Relaxed structures from a DFT study of a free-standing 0.71 nm thick (100) film of CoSi2 (Fm-3m); 5 atomic layers, both faces Si-terminated, with 7.1 N atoms/nm² adsorbed in an ordered layer on the top face

They can include metastable forms, forms that only their symmetry keeps from distorting, and reference structures, such as a clean host or a free molecule. Many lattices were held, and may come from another functional.

A film (2 Co, 1 N and 6 Si atoms), relaxed in PBEsol:
9
Lattice="3.757 0 0 0 3.757 0 0 0 20.3" pbc="T T F"
Si 1.897 0.016 7.353
Si 0.008 1.883 7.356
Co 1.887 1.893 8.692
Si 1.886 0.015 9.99
Si 0.01 1.893 9.992
Co 0.016 0.005 11.395
Si 1.864 0.113 12.557
Si 3.665 1.913 12.558
N 2.052 1.722 13.339

A film (2 Co, 1 N and 6 Si atoms), relaxed in PBEsol:
9
Lattice="3.757 0 0 0 3.757 0 0 0 20.3" pbc="T T F"
Si 1.849 0.03 7.516
Si 3.726 1.903 7.515
Co 1.847 1.909 8.883
Si 1.848 0.032 10.162
Si 3.727 1.911 10.162
Co 3.715 0.02 11.565
Si 3.484 1.915 12.819
Si 1.852 3.545 12.82
N 0.63 0.692 13.609

A film (2 Co, 1 N and 6 Si atoms), relaxed in r2SCAN:
9
Lattice="3.757 0 0 0 3.757 0 0 0 20.3" pbc="T T F"
Si 3.644 1.82 7.587
Si 1.759 3.705 7.587
Co 1.766 1.827 8.918
Si 3.644 1.823 10.213
Si 1.763 3.705 10.213
Co 3.632 3.693 11.631
Si 1.787 0.076 12.772
Si 0.015 1.848 12.772
N 1.538 1.599 13.629
